Relaxed point defects in CdMnSiO5 (C2/c)

Each is one defect in a periodic cell, named by the atoms that it adds and removes. Nearby atoms may have rearranged, and its site needn't be the most stable one. Unless it was free, the lattice is the bulk crystal's, which may come from another functional.

One O vacancy (Cd12Mn12O59Si12), relaxed in r2SCAN:
95
Lattice="-6.4836 8.4662 0.0197 2.8635 8.4662 -6.2757 2.8635 -16.9325 -6.2757" pbc="T T T"
O 1.769 -4.838 -10.966
Si 1.772 -1.548 -10.972
O -1.404 -0.68 -11.049
Si -1.485 2.673 -10.918
O 0.721 -2.483 -10.129
O 3.961 -6.683 -10.006
O 2.525 -8.98 -9.908
O -0.699 -4.774 -9.935
O 2.504 -0.53 -9.923
O -0.712 3.718 -9.93
Mn 1.063 -4.217 -9.402
Mn -2.168 -0.037 -9.438
Mn 4.286 0.001 -9.4
O 2.821 -3.67 -8.858
O 1.436 -5.972 -8.663
O -0.501 0.525 -8.731
O 1.36 2.482 -8.691
O -1.857 -1.754 -8.643
O -1.846 6.738 -8.598
Si 0.348 -6.904 -7.861
Cd 3.582 2.803 -7.866
Cd 0.328 -9.908 -7.84
Cd -2.905 -5.677 -7.803
O 0.337 -3.627 -7.837
Si -2.904 -2.697 -7.824
Cd 0.343 -1.431 -7.819
O 3.565 0.631 -7.823
Si 0.329 1.575 -7.804
Cd -2.905 2.819 -7.821
O 0.337 4.847 -7.829
Si -2.913 5.813 -7.795
Cd 0.34 7.046 -7.837
O 2.523 6.725 -7.063
O 2.537 -10.228 -7.009
O -0.679 -5.997 -6.97
O 2.509 -1.733 -6.982
O -0.761 2.503 -7.002
O -0.72 10.955 -6.988
O 1.177 -7.953 -6.935
O -2.141 -3.726 -6.808
O 1.102 0.584 -6.771
O -2.157 4.782 -6.775
O 1.099 9.019 -6.798
O -2.141 13.248 -6.807
Mn -0.376 -4.23 -6.266
Mn -0.391 4.256 -6.257
Mn -0.384 12.701 -6.262
Mn -3.641 -0.035 -6.204
Mn -3.623 8.493 -6.244
O 1.362 -13.269 -5.703
O -1.829 -9.001 -5.745
O 1.388 -4.733 -5.727
O -1.851 -0.507 -5.75
O -3.291 1.789 -5.66
O 1.374 3.69 -5.732
O -1.858 7.945 -5.693
O -0.055 -2.471 -5.564
O -0.043 -10.952 -5.537
O -3.305 -6.735 -5.476
O -0.051 5.996 -5.521
O -3.277 10.23 -5.52
Cd 2.123 -11.289 -4.669
Cd -1.094 -7.027 -4.693
Si 2.16 -5.782 -4.746
O -1.097 -4.834 -4.696
Si -1.095 -1.537 -4.716
O 2.145 -0.603 -4.706
Cd -1.098 1.445 -4.669
O -1.094 3.626 -4.696
Cd -4.334 5.68 -4.679
Si -1.098 6.927 -4.669
Cd -1.091 9.91 -4.72
Si -4.337 11.147 -4.683
Cd -4.311 14.105 -4.732
O 2.078 -9.141 -4.613
O 1.117 -6.726 -3.913
O -2.137 -2.468 -3.861
O 1.089 1.761 -3.865
O -2.142 5.989 -3.829
O -0.332 -0.521 -3.693
O -3.552 3.674 -3.683
Mn -1.809 -4.219 -3.129
Mn 1.433 0.018 -3.145
Mn -1.806 4.23 -3.123
O -0.037 -3.711 -2.603
O -3.29 0.557 -2.59
O -0.048 4.756 -2.592
O -3.292 9.037 -2.616
O -1.472 2.485 -2.401
O -4.705 6.717 -2.414
Si 0.723 -2.673 -1.592
Si -2.528 1.561 -1.555
O -2.525 4.829 -1.553
O -5.754 9.086 -1.565
Mn -6.474 8.459 0.011
